Relaxed structures: Cs2AuBi

In Cs2AuBi, every Bi atom was replaced by P or As. Each began in the structure of Cs2AuBi, and the atoms and the lattice relaxed within its symmetry.

Cs2AuBi (Cmcm), relaxed in SG4 (VASP):
{"group": "Cmcm", "cell": {"a": 11.781, "b": 7.993, "c": 7.209}, "sites": [["Au", "4a", 0, 0, 0], ["Bi", "4c", 0, 0.2568, 0.75], ["Cs", "8g", 0.1658, 0.3118, 0.25]]}

Cs2AuP (Cmcm), relaxed in PBEsol (GPAW):
{"group": "Cmcm", "cell": {"a": 10.79, "b": 7.624, "c": 6.517}, "sites": [["Au", "4a", 0, 0, 0], ["Cs", "8g", 0.1712, 0.3503, 0.25], ["P", "4c", 0, 0.2314, 0.75]]}

Cs2AuP (Cmcm), relaxed in SG4 (VASP):
{"group": "Cmcm", "cell": {"a": 10.794, "b": 7.644, "c": 6.458}, "sites": [["Au", "4a", 0, 0, 0], ["Cs", "8g", 0.1712, 0.3507, 0.25], ["P", "4c", 0, 0.23, 0.75]]}

Cs2AuAs (Cmcm), relaxed in SG4 (VASP):
{"group": "Cmcm", "cell": {"a": 10.988, "b": 7.804, "c": 6.561}, "sites": [["As", "4c", 0, 0.2401, 0.75], ["Au", "4a", 0, 0, 0], ["Cs", "8g", 0.1704, 0.3447, 0.25]]}
